Relaxed structures from a DFT study of the D022 Al3Nb(112) / 7.3 F atoms per nm² / D022 Al3Nb(112) junction

They can include metastable forms and reference structures, such as a clean host or a free molecule. Learned potentials proposed many of the starting structures, and made any amorphous part.

One of the parted halves (42 Al, 6 F and 14 Nb atoms), relaxed in r2SCAN with the first 24 atoms held:
62
Lattice="7.4268 0 0 -2.9747 11.1157 0 0 0 37" pbc="T T F"
Al 1.241 0.658 6.5
Nb 5.944 1.584 6.5
Al 3.221 2.51 6.5
Al 0.497 3.437 6.5
Al 5.201 4.363 6.5
Nb 2.477 5.289 6.5
Al -0.246 6.216 6.5
Al 4.457 7.142 6.5
Al 1.734 8.068 6.5
Nb -0.99 8.995 6.5
Al 3.713 9.921 6.5
Al 0.99 10.847 6.5
Al 6.934 0.526 8.792
Al 4.211 1.453 8.792
Nb 1.487 2.379 8.792
Al 6.191 3.305 8.792
Al 3.467 4.231 8.792
Al 0.744 5.158 8.792
Nb 5.447 6.084 8.792
Al 2.723 7.01 8.792
Al 0 7.937 8.792
Al 4.703 8.863 8.792
Nb 1.98 9.789 8.792
Al -0.744 10.716 8.792
Al 3.71 5.965 11.049
Al 5.201 0.402 11.105
Al 2.457 1.342 11.091
Al -0.268 2.24 11.135
Nb 4.456 3.169 11.138
Al 1.716 4.096 11.099
Al -1.008 5.025 11.089
Nb 0.965 6.896 11.095
Al -1.756 7.844 11.074
Al 2.95 8.781 11.077
Al 0.213 9.679 11.101
Nb -2.482 10.604 11.116
Nb 3.43 0.283 13.344
Al 4.66 4.912 13.323
Al 1.978 5.84 13.291
Al -0.721 6.826 13.324
Nb 3.953 7.689 13.303
Al 1.251 8.65 13.349
Al 0.8 1.21 13.426
Al 2.705 3.072 13.415
Al 3.191 10.427 13.413
Nb -0.09 4.053 13.498
Al 5.51 1.992 13.59
Al -1.531 9.569 13.696
Nb 5.235 6.538 15.546
Nb 3.087 4.977 15.569
Al 2.628 7.714 15.612
Al 3.401 1.835 15.667
Al 5.534 3.755 15.733
Al 0.566 5.933 15.664
Al 0.542 10.219 15.816
Al 0.845 3.214 15.891
F 1.898 9.148 16.466
F 1.725 1.847 16.601
F -0.723 9.386 16.566
F 3.88 0.538 16.9
F -0.647 3.066 16.949
F -0.565 6.467 16.941

One of the parted halves (42 Al, 5 F and 14 Nb atoms), relaxed in r2SCAN with the first 24 atoms held:
61
Lattice="7.4268 0 0 -2.9747 11.1157 0 0 0 37" pbc="T T F"
Al 1.241 0.658 6.5
Nb 5.944 1.584 6.5
Al 3.221 2.51 6.5
Al 0.497 3.437 6.5
Al 5.201 4.363 6.5
Nb 2.477 5.289 6.5
Al -0.246 6.216 6.5
Al 4.457 7.142 6.5
Al 1.734 8.068 6.5
Nb -0.99 8.995 6.5
Al 3.713 9.921 6.5
Al 0.99 10.847 6.5
Al 6.934 0.526 8.792
Al 4.211 1.453 8.792
Nb 1.487 2.379 8.792
Al 6.191 3.305 8.792
Al 3.467 4.231 8.792
Al 0.744 5.158 8.792
Nb 5.447 6.084 8.792
Al 2.723 7.01 8.792
Al 0 7.937 8.792
Al 4.703 8.863 8.792
Nb 1.98 9.789 8.792
Al -0.744 10.716 8.792
Al 5.206 0.41 11.107
Al 2.461 1.347 11.095
Al -0.269 2.256 11.134
Nb 4.46 3.168 11.108
Al 1.723 4.102 11.078
Al -1.022 5.034 11.081
Al 3.71 5.955 11.076
Nb 0.966 6.901 11.1
Al -1.757 7.842 11.087
Al 2.955 8.769 11.067
Al 0.214 9.683 11.098
Nb -2.486 10.601 11.149
Al 1.945 5.85 13.339
Al -0.735 6.793 13.33
Nb 3.927 7.68 13.323
Al 1.259 8.667 13.33
Nb 3.428 0.288 13.35
Al 0.804 1.249 13.441
Al 2.723 3.095 13.352
Nb -0.043 4.033 13.387
Al 4.683 4.921 13.377
Al 3.175 10.433 13.421
Al 5.467 2.075 13.615
Al -1.541 9.549 13.678
Nb 3 4.795 15.539
Al 3.462 1.959 15.647
Nb 5.216 6.751 15.63
Al 0.402 5.825 15.704
Al 2.588 7.674 15.738
Al 0.913 3.085 15.759
Al 5.669 3.963 15.778
Al 0.396 10.242 15.822
F 1.728 9.128 16.437
F -0.869 9.344 16.523
F -0.57 2.883 16.817
F 3.619 0.573 16.911
F 3.969 7.821 16.949

One of the parted halves (45 Al, 1 F and 15 Nb atoms), relaxed in r2SCAN with the first 24 atoms held:
61
Lattice="7.4268 0 0 -2.9747 11.1157 0 0 0 37" pbc="T T F"
Nb 7.219 0.451 25.112
Al 4.496 1.377 25.112
Al 1.772 2.304 25.112
Al 6.475 3.23 25.112
Nb 3.752 4.156 25.112
Al 1.028 5.082 25.112
Al 5.732 6.009 25.112
Al 3.008 6.935 25.112
Nb 0.285 7.861 25.112
Al 4.988 8.788 25.112
Al 2.265 9.714 25.112
Al -0.459 10.64 25.112
Al 5.485 0.319 27.404
Nb 2.762 1.246 27.404
Al 0.038 2.172 27.404
Al 4.742 3.098 27.404
Al 2.018 4.025 27.404
Nb -0.705 4.951 27.404
Al 3.998 5.877 27.404
Al 1.275 6.803 27.404
Al -1.449 7.73 27.404
Nb 3.254 8.656 27.404
Al 0.531 9.582 27.404
Al -2.193 10.509 27.404
F 4.133 10 16.687
Al 0.249 0.033 17.986
Al 0.848 7.305 18.014
Al 4.236 3.656 18.063
Al -0.436 2.725 18.217
Al 1.498 4.512 18.221
Al 3.56 6.435 18.181
Nb 2.828 9.142 18.241
Al 0.102 10.135 18.212
Al 4.93 0.893 18.251
Nb 2.306 1.743 18.314
Nb -1.134 5.437 18.326
Al -1.845 8.101 18.358
Nb -1.692 9.946 20.437
Al 3.287 0.687 20.534
Al 0.555 1.628 20.504
Nb 5.257 2.56 20.532
Al 2.548 3.465 20.506
Al -0.159 4.376 20.538
Al 4.52 5.325 20.495
Nb 1.803 6.253 20.504
Al 3.762 8.098 20.525
Al 1.043 9.019 20.483
Al 3.032 10.887 20.461
Al -0.903 7.132 20.57
Al 1.539 0.571 22.807
Al 6.247 1.488 22.807
Al 3.515 2.42 22.814
Nb 0.794 3.345 22.827
Al 5.496 4.278 22.812
Al 2.782 5.193 22.798
Al 0.056 6.12 22.834
Nb 4.753 7.06 22.822
Al 2.03 7.985 22.806
Al -0.692 8.908 22.794
Al 4.002 9.835 22.797
Nb 1.287 10.755 22.813

One of the parted halves (42 Al, 4 F and 14 Nb atoms), relaxed in r2SCAN with the first 24 atoms held:
60
Lattice="7.4268 0 0 -2.9747 11.1157 0 0 0 37" pbc="T T F"
Al 1.241 0.658 6.5
Nb 5.944 1.584 6.5
Al 3.221 2.51 6.5
Al 0.497 3.437 6.5
Al 5.201 4.363 6.5
Nb 2.477 5.289 6.5
Al -0.246 6.216 6.5
Al 4.457 7.142 6.5
Al 1.734 8.068 6.5
Nb -0.99 8.995 6.5
Al 3.713 9.921 6.5
Al 0.99 10.847 6.5
Al 6.934 0.526 8.792
Al 4.211 1.453 8.792
Nb 1.487 2.379 8.792
Al 6.191 3.305 8.792
Al 3.467 4.231 8.792
Al 0.744 5.158 8.792
Nb 5.447 6.084 8.792
Al 2.723 7.01 8.792
Al 0 7.937 8.792
Al 4.703 8.863 8.792
Nb 1.98 9.789 8.792
Al -0.744 10.716 8.792
Al 5.204 0.401 11.112
Al 2.457 1.345 11.097
Al -0.269 2.253 11.129
Nb 4.458 3.164 11.107
Al 1.715 4.106 11.067
Al -1.024 5.037 11.083
Al 3.709 5.954 11.074
Nb 0.965 6.905 11.108
Al -1.755 7.839 11.091
Al 2.964 8.763 11.063
Al 0.216 9.681 11.099
Nb -2.481 10.603 11.138
Al 2.702 3.106 13.315
Al 1.933 5.846 13.348
Nb 3.925 7.665 13.318
Al 1.278 8.64 13.321
Nb 3.431 0.277 13.404
Al 0.788 1.239 13.43
Nb -0.05 4.027 13.392
Al 4.679 4.905 13.37
Al -0.747 6.79 13.354
Al 3.188 10.422 13.432
Al 5.495 2.06 13.578
Al -1.58 9.546 13.637
Al 3.452 2.028 15.536
Nb 2.996 4.773 15.532
Nb 5.185 6.644 15.642
Al 0.392 5.801 15.727
Al 2.583 7.643 15.719
Al 0.37 10.095 15.707
Al 0.909 3.056 15.758
Al 5.662 3.9 15.771
F 1.718 9.082 16.436
F -0.567 2.832 16.813
F -0.799 9.586 16.792
F 3.955 7.754 16.945

One of the parted halves (45 Al, 2 F and 15 Nb atoms), relaxed in r2SCAN with the first 24 atoms held:
62
Lattice="7.4268 0 0 -2.9747 11.1157 0 0 0 37" pbc="T T F"
Nb 7.219 0.451 25.112
Al 4.496 1.377 25.112
Al 1.772 2.304 25.112
Al 6.475 3.23 25.112
Nb 3.752 4.156 25.112
Al 1.028 5.082 25.112
Al 5.732 6.009 25.112
Al 3.008 6.935 25.112
Nb 0.285 7.861 25.112
Al 4.988 8.788 25.112
Al 2.265 9.714 25.112
Al -0.459 10.64 25.112
Al 5.485 0.319 27.404
Nb 2.762 1.246 27.404
Al 0.038 2.172 27.404
Al 4.742 3.098 27.404
Al 2.018 4.025 27.404
Nb -0.705 4.951 27.404
Al 3.998 5.877 27.404
Al 1.275 6.803 27.404
Al -1.449 7.73 27.404
Nb 3.254 8.656 27.404
Al 0.531 9.582 27.404
Al -2.193 10.509 27.404
F 0.024 6.463 16.71
F -0.936 9.036 16.919
Al 4.303 3.612 18.034
Al 0.94 7.328 18.003
Al 0.049 10.127 18.139
Al 0.188 0.042 18.164
Al 4.928 0.818 18.218
Al -0.418 2.744 18.213
Nb -1.119 5.425 18.247
Al 3.616 6.435 18.203
Al -2.069 8.366 18.203
Nb 2.317 1.752 18.337
Nb 2.782 9.164 18.344
Al 1.621 4.407 18.363
Al -0.922 7.196 20.393
Al 3.298 0.675 20.54
Al 0.561 1.629 20.52
Nb 5.265 2.546 20.517
Al -0.198 4.403 20.54
Al 4.527 5.313 20.483
Nb 1.795 6.238 20.462
Al 1.033 9.041 20.471
Nb -1.681 9.97 20.512
Al 3.018 10.882 20.526
Al 2.566 3.434 20.568
Al 3.766 8.108 20.555
Al 1.539 0.568 22.814
Al 6.248 1.488 22.805
Al 3.522 2.416 22.836
Nb 0.792 3.353 22.829
Al 5.498 4.28 22.809
Al 2.777 5.201 22.8
Al 0.043 6.135 22.786
Nb 4.758 7.052 22.807
Al 2.03 7.986 22.805
Al -0.681 8.893 22.792
Al 4.013 9.831 22.815
Nb 1.283 10.758 22.832

One of the parted halves (42 Al, 6 F and 14 Nb atoms), relaxed in r2SCAN with the first 24 atoms held:
62
Lattice="7.4268 0 0 -2.9747 11.1157 0 0 0 37" pbc="T T F"
Al 1.241 0.658 6.5
Nb 5.944 1.584 6.5
Al 3.221 2.51 6.5
Al 0.497 3.437 6.5
Al 5.201 4.363 6.5
Nb 2.477 5.289 6.5
Al -0.246 6.216 6.5
Al 4.457 7.142 6.5
Al 1.734 8.068 6.5
Nb -0.99 8.995 6.5
Al 3.713 9.921 6.5
Al 0.99 10.847 6.5
Al 6.934 0.526 8.792
Al 4.211 1.453 8.792
Nb 1.487 2.379 8.792
Al 6.191 3.305 8.792
Al 3.467 4.231 8.792
Al 0.744 5.158 8.792
Nb 5.447 6.084 8.792
Al 2.723 7.01 8.792
Al 0 7.937 8.792
Al 4.703 8.863 8.792
Nb 1.98 9.789 8.792
Al -0.744 10.716 8.792
Al 5.194 0.416 11.109
Al 2.472 1.344 11.105
Al -0.27 2.26 11.114
Nb 4.461 3.166 11.124
Al 1.745 4.086 11.104
Al -1.008 5.02 11.066
Al 3.721 5.95 11.064
Nb 0.973 6.893 11.091
Al -1.755 7.84 11.063
Al 2.946 8.77 11.057
Al 0.215 9.674 11.107
Nb -2.491 10.609 11.147
Al 1.987 5.839 13.327
Al -0.708 6.756 13.274
Nb 3.942 7.724 13.316
Al 1.262 8.63 13.339
Nb 3.418 0.281 13.418
Al 0.793 1.263 13.39
Nb -0.03 4.019 13.377
Al 4.676 4.925 13.377
Al 3.156 10.445 13.416
Al 2.748 3.085 13.46
Al 5.487 2.074 13.598
Al -1.554 9.573 13.58
Nb 5.398 7.147 15.518
Nb 3.054 4.941 15.577
Al 0.528 5.941 15.675
Al 2.669 7.656 15.7
Al 3.157 1.52 15.809
Al 0.73 3.258 15.805
Al 5.791 4.414 15.756
Al 0.316 9.936 15.77
F -0.988 8.92 16.447
F 1.669 8.988 16.512
F 1.494 1.843 16.558
F 3.791 2.928 16.67
F -0.777 3.21 16.876
F 3.36 0.146 17.025

One of the parted halves (45 Al and 15 Nb atoms), relaxed in r2SCAN with the first 24 atoms held:
60
Lattice="7.4268 0 0 -2.9747 11.1157 0 0 0 37" pbc="T T F"
Nb 7.219 0.451 25.112
Al 4.496 1.377 25.112
Al 1.772 2.304 25.112
Al 6.475 3.23 25.112
Nb 3.752 4.156 25.112
Al 1.028 5.082 25.112
Al 5.732 6.009 25.112
Al 3.008 6.935 25.112
Nb 0.285 7.861 25.112
Al 4.988 8.788 25.112
Al 2.265 9.714 25.112
Al -0.459 10.64 25.112
Al 5.485 0.319 27.404
Nb 2.762 1.246 27.404
Al 0.038 2.172 27.404
Al 4.742 3.098 27.404
Al 2.018 4.025 27.404
Nb -0.705 4.951 27.404
Al 3.998 5.877 27.404
Al 1.275 6.803 27.404
Al -1.449 7.73 27.404
Nb 3.254 8.656 27.404
Al 0.531 9.582 27.404
Al -2.193 10.509 27.404
Al 4.239 3.635 18.045
Al 0.772 7.341 18.044
Al -2.695 11.045 18.045
Al 4.959 0.814 18.225
Al -0.421 2.731 18.225
Al 1.492 4.519 18.225
Al 3.538 6.436 18.224
Al -1.975 8.224 18.225
Al 0.072 10.141 18.225
Nb 2.308 1.729 18.302
Nb -1.158 5.435 18.303
Nb 2.802 9.141 18.302
Al 3.296 0.675 20.531
Al 0.564 1.609 20.496
Nb 5.26 2.545 20.505
Al 2.545 3.463 20.496
Al -0.172 4.382 20.532
Al 4.524 5.315 20.496
Nb 1.793 6.25 20.505
Al -0.922 7.168 20.496
Al 3.789 8.086 20.53
Al 1.057 9.02 20.496
Nb -1.674 9.955 20.505
Al 3.038 10.873 20.496
Al 1.54 0.571 22.809
Al 6.247 1.49 22.8
Al 3.517 2.42 22.809
Nb 0.795 3.348 22.823
Al 5.5 4.276 22.809
Al 2.782 5.193 22.799
Al 0.05 6.126 22.809
Nb 4.755 7.053 22.823
Al 2.033 7.981 22.809
Al -0.686 8.899 22.8
Al 4.009 9.831 22.809
Nb 1.288 10.758 22.823

One of the parted halves (42 Al, 5 F and 14 Nb atoms), relaxed in r2SCAN with the first 24 atoms held:
61
Lattice="7.4268 0 0 -2.9747 11.1157 0 0 0 37" pbc="T T F"
Al 1.241 0.658 6.5
Nb 5.944 1.584 6.5
Al 3.221 2.51 6.5
Al 0.497 3.437 6.5
Al 5.201 4.363 6.5
Nb 2.477 5.289 6.5
Al -0.246 6.216 6.5
Al 4.457 7.142 6.5
Al 1.734 8.068 6.5
Nb -0.99 8.995 6.5
Al 3.713 9.921 6.5
Al 0.99 10.847 6.5
Al 6.934 0.526 8.792
Al 4.211 1.453 8.792
Nb 1.487 2.379 8.792
Al 6.191 3.305 8.792
Al 3.467 4.231 8.792
Al 0.744 5.158 8.792
Nb 5.447 6.084 8.792
Al 2.723 7.01 8.792
Al 0 7.937 8.792
Al 4.703 8.863 8.792
Nb 1.98 9.789 8.792
Al -0.744 10.716 8.792
Al 5.206 0.409 11.107
Al 2.46 1.346 11.095
Al -0.269 2.255 11.134
Nb 4.459 3.167 11.108
Al 1.723 4.102 11.078
Al -1.023 5.034 11.081
Al 3.709 5.955 11.076
Nb 0.966 6.901 11.1
Al -1.757 7.841 11.087
Al 2.954 8.769 11.067
Al 0.214 9.682 11.098
Nb -2.487 10.601 11.149
Al 1.944 5.848 13.338
Al -0.735 6.792 13.328
Nb 3.926 7.679 13.322
Al 1.259 8.665 13.329
Nb 3.426 0.286 13.351
Al 0.803 1.249 13.442
Al 2.722 3.094 13.352
Nb -0.045 4.032 13.386
Al 4.682 4.921 13.378
Al 3.174 10.432 13.421
Al 5.464 2.074 13.617
Al -1.543 9.548 13.679
Nb 2.997 4.796 15.539
Al 3.456 1.957 15.649
Nb 5.22 6.762 15.631
Al 0.401 5.825 15.703
Al 2.587 7.673 15.739
Al 0.91 3.088 15.76
Al 5.666 3.967 15.781
Al 0.392 10.237 15.82
F 1.722 9.127 16.438
F -0.874 9.33 16.512
F -0.574 2.889 16.818
F 3.608 0.569 16.913
F 3.967 7.829 16.948

One of the parted halves (45 Al, 1 F and 15 Nb atoms), relaxed in r2SCAN with the first 24 atoms held:
61
Lattice="7.4268 0 0 -2.9747 11.1157 0 0 0 37" pbc="T T F"
Nb 7.219 0.451 25.112
Al 4.496 1.377 25.112
Al 1.772 2.304 25.112
Al 6.475 3.23 25.112
Nb 3.752 4.156 25.112
Al 1.028 5.082 25.112
Al 5.732 6.009 25.112
Al 3.008 6.935 25.112
Nb 0.285 7.861 25.112
Al 4.988 8.788 25.112
Al 2.265 9.714 25.112
Al -0.459 10.64 25.112
Al 5.485 0.319 27.404
Nb 2.762 1.246 27.404
Al 0.038 2.172 27.404
Al 4.742 3.098 27.404
Al 2.018 4.025 27.404
Nb -0.705 4.951 27.404
Al 3.998 5.877 27.404
Al 1.275 6.803 27.404
Al -1.449 7.73 27.404
Nb 3.254 8.656 27.404
Al 0.531 9.582 27.404
Al -2.193 10.509 27.404
F 5.951 1.801 16.834
Al 0.778 7.34 18.048
Al 4.976 0.844 18.119
Al -0.46 2.717 18.117
Al -2.602 10.946 18.055
Al 4.133 3.738 18.173
Al 1.444 4.512 18.219
Al 3.528 6.451 18.228
Al -1.958 8.214 18.232
Al 0.114 10.146 18.221
Nb 2.295 1.717 18.326
Nb -1.166 5.46 18.329
Nb 2.82 9.128 18.305
Al 0.542 1.606 20.439
Al 3.04 10.884 20.446
Al 3.302 0.673 20.534
Nb 5.253 2.546 20.492
Al 2.523 3.451 20.513
Al -0.18 4.378 20.533
Al 4.526 5.324 20.52
Nb 1.79 6.251 20.515
Al -0.915 7.17 20.501
Al 3.795 8.082 20.541
Al 1.07 9.02 20.497
Nb -1.66 9.946 20.526
Al 1.539 0.576 22.8
Al 6.257 1.48 22.786
Al 3.521 2.418 22.808
Nb 0.791 3.347 22.824
Al 5.5 4.268 22.81
Al 2.78 5.192 22.804
Al 0.049 6.123 22.812
Nb 4.754 7.052 22.831
Al 2.033 7.981 22.811
Al -0.685 8.899 22.806
Al 4.006 9.835 22.8
Nb 1.291 10.759 22.822

One of the parted halves (36 Al and 12 Nb atoms), relaxed in r2SCAN with the first 24 atoms held:
48
Lattice="7.4268 0 0 -2.9747 11.1157 0 0 0 37" pbc="T T F"
Al 1.241 0.658 6.5
Nb 5.944 1.584 6.5
Al 3.221 2.51 6.5
Al 0.497 3.437 6.5
Al 5.201 4.363 6.5
Nb 2.477 5.289 6.5
Al -0.246 6.216 6.5
Al 4.457 7.142 6.5
Al 1.734 8.068 6.5
Nb -0.99 8.995 6.5
Al 3.713 9.921 6.5
Al 0.99 10.847 6.5
Al 6.934 0.526 8.792
Al 4.211 1.453 8.792
Nb 1.487 2.379 8.792
Al 6.191 3.305 8.792
Al 3.467 4.231 8.792
Al 0.744 5.158 8.792
Nb 5.447 6.084 8.792
Al 2.723 7.01 8.792
Al 0 7.937 8.792
Al 4.703 8.863 8.792
Nb 1.98 9.789 8.792
Al -0.744 10.716 8.792
Al 5.177 0.419 11.114
Al 2.446 1.347 11.07
Al -0.276 2.266 11.113
Nb 4.436 3.188 11.115
Al 1.71 4.124 11.114
Al -1.024 5.055 11.072
Al 3.684 5.971 11.113
Nb 0.969 6.893 11.115
Al -1.757 7.83 11.114
Al 2.937 8.759 11.071
Al 0.217 9.676 11.113
Nb -2.498 10.598 11.115
Nb 3.427 0.294 13.303
Nb -0.04 4 13.303
Nb 3.919 7.705 13.304
Al 0.776 1.212 13.381
Al 2.69 2.999 13.38
Al 4.736 4.917 13.382
Al -0.778 6.705 13.381
Al 1.269 8.622 13.382
Al 3.181 10.41 13.381
Al 5.46 2.091 13.57
Al 1.995 5.794 13.568
Al -1.473 9.499 13.569

One of the parted halves (51 Al, 6 F and 17 Nb atoms), relaxed in r2SCAN with the first 24 atoms held:
74
Lattice="7.4268 0 0 -2.9747 11.1157 0 0 0 37" pbc="T T F"
Nb 7.219 0.451 25.112
Al 4.496 1.377 25.112
Al 1.772 2.304 25.112
Al 6.475 3.23 25.112
Nb 3.752 4.156 25.112
Al 1.028 5.082 25.112
Al 5.732 6.009 25.112
Al 3.008 6.935 25.112
Nb 0.285 7.861 25.112
Al 4.988 8.788 25.112
Al 2.265 9.714 25.112
Al -0.459 10.64 25.112
Al 5.485 0.319 27.404
Nb 2.762 1.246 27.404
Al 0.038 2.172 27.404
Al 4.742 3.098 27.404
Al 2.018 4.025 27.404
Nb -0.705 4.951 27.404
Al 3.998 5.877 27.404
Al 1.275 6.803 27.404
Al -1.449 7.73 27.404
Nb 3.254 8.656 27.404
Al 0.531 9.582 27.404
Al -2.193 10.509 27.404
F 2.47 7.722 13.553
F 1.048 1.476 14.737
F 3.576 0.811 14.845
F -0.256 6.734 14.826
Al 2.831 7.399 15.137
F -1.288 9.891 15.121
Al 2.033 0.301 15.708
Al 1.146 2.948 15.87
Al 5.962 3.91 15.93
Al 0.691 5.583 15.884
Al 3.993 2.183 15.959
F 2.57 8.925 15.951
Nb 3.359 4.877 16.092
Nb 5.495 6.789 16.098
Nb 2.32 1.703 18.149
Al -0.426 2.694 18.148
Al 0.691 7.401 18.142
Al -2.723 11.057 18.076
Al 5.025 0.791 18.153
Nb -1.189 5.452 18.239
Al 3.484 6.435 18.246
Nb 2.802 9.135 18.217
Al 4.256 3.619 18.29
Al 1.579 4.568 18.256
Al -1.984 8.327 18.304
Al 0.102 10.102 18.25
Al 3.291 0.684 20.494
Al 0.552 1.607 20.477
Nb 5.267 2.539 20.494
Al 2.526 3.47 20.531
Al -0.178 4.393 20.513
Al 4.492 5.349 20.546
Nb 1.772 6.265 20.529
Al -0.937 7.181 20.535
Al 3.761 8.107 20.532
Al 1.064 9.034 20.527
Nb -1.676 9.969 20.497
Al 3.023 10.882 20.494
Al 1.541 0.576 22.803
Al 6.243 1.494 22.811
Al 3.52 2.419 22.812
Nb 0.796 3.344 22.792
Al 5.5 4.279 22.815
Al 2.767 5.206 22.828
Al 0.045 6.128 22.818
Nb 4.748 7.058 22.814
Al 2.025 7.985 22.823
Al -0.698 8.915 22.817
Al 4.003 9.837 22.814
Nb 1.287 10.764 22.806

One of the parted halves (42 Al, 6 F and 14 Nb atoms, net moment 1.2 μB), relaxed in r2SCAN with the first 24 atoms held:
62
Lattice="7.4268 0 0 -2.9747 11.1157 0 0 0 37" pbc="T T F"
Al 1.241 0.658 6.5
Nb 5.944 1.584 6.5
Al 3.221 2.51 6.5
Al 0.497 3.437 6.5
Al 5.201 4.363 6.5
Nb 2.477 5.289 6.5
Al -0.246 6.216 6.5
Al 4.457 7.142 6.5
Al 1.734 8.068 6.5
Nb -0.99 8.995 6.5
Al 3.713 9.921 6.5
Al 0.99 10.847 6.5
Al 6.934 0.526 8.792
Al 4.211 1.453 8.792
Nb 1.487 2.379 8.792
Al 6.191 3.305 8.792
Al 3.467 4.231 8.792
Al 0.744 5.158 8.792
Nb 5.447 6.084 8.792
Al 2.723 7.01 8.792
Al 0 7.937 8.792
Al 4.703 8.863 8.792
Nb 1.98 9.789 8.792
Al -0.744 10.716 8.792
Al 5.195 0.414 11.107
Al 2.471 1.341 11.101
Al -0.269 2.258 11.109
Nb 4.461 3.163 11.121
Al 1.744 4.09 11.096
Al -1.01 5.024 11.071
Al 3.72 5.951 11.064
Nb 0.972 6.896 11.092
Al -1.75 7.838 11.074
Al 2.947 8.767 11.058
Al 0.214 9.676 11.1
Nb -2.492 10.607 11.149
Al 1.981 5.84 13.325
Al -0.728 6.74 13.304
Nb 3.937 7.719 13.317
Al 1.249 8.625 13.329
Nb 3.413 0.287 13.42
Al 0.794 1.264 13.389
Al 2.75 3.092 13.435
Nb -0.02 4.01 13.371
Al 4.685 4.92 13.373
Al 3.151 10.437 13.417
Al 5.493 2.069 13.592
Al -1.561 9.573 13.581
Nb 3.066 4.979 15.588
Nb 5.328 7.154 15.586
Al 5.797 4.441 15.737
Al 0.504 5.958 15.662
Al 2.609 7.689 15.666
Al 3.146 1.518 15.805
Al 0.71 3.274 15.808
Al 0.301 9.948 15.774
F -0.988 8.94 16.467
F 1.668 9.019 16.521
F 1.484 1.86 16.552
F 3.757 2.958 16.633
F -0.794 3.221 16.871
F 3.35 0.165 17.03
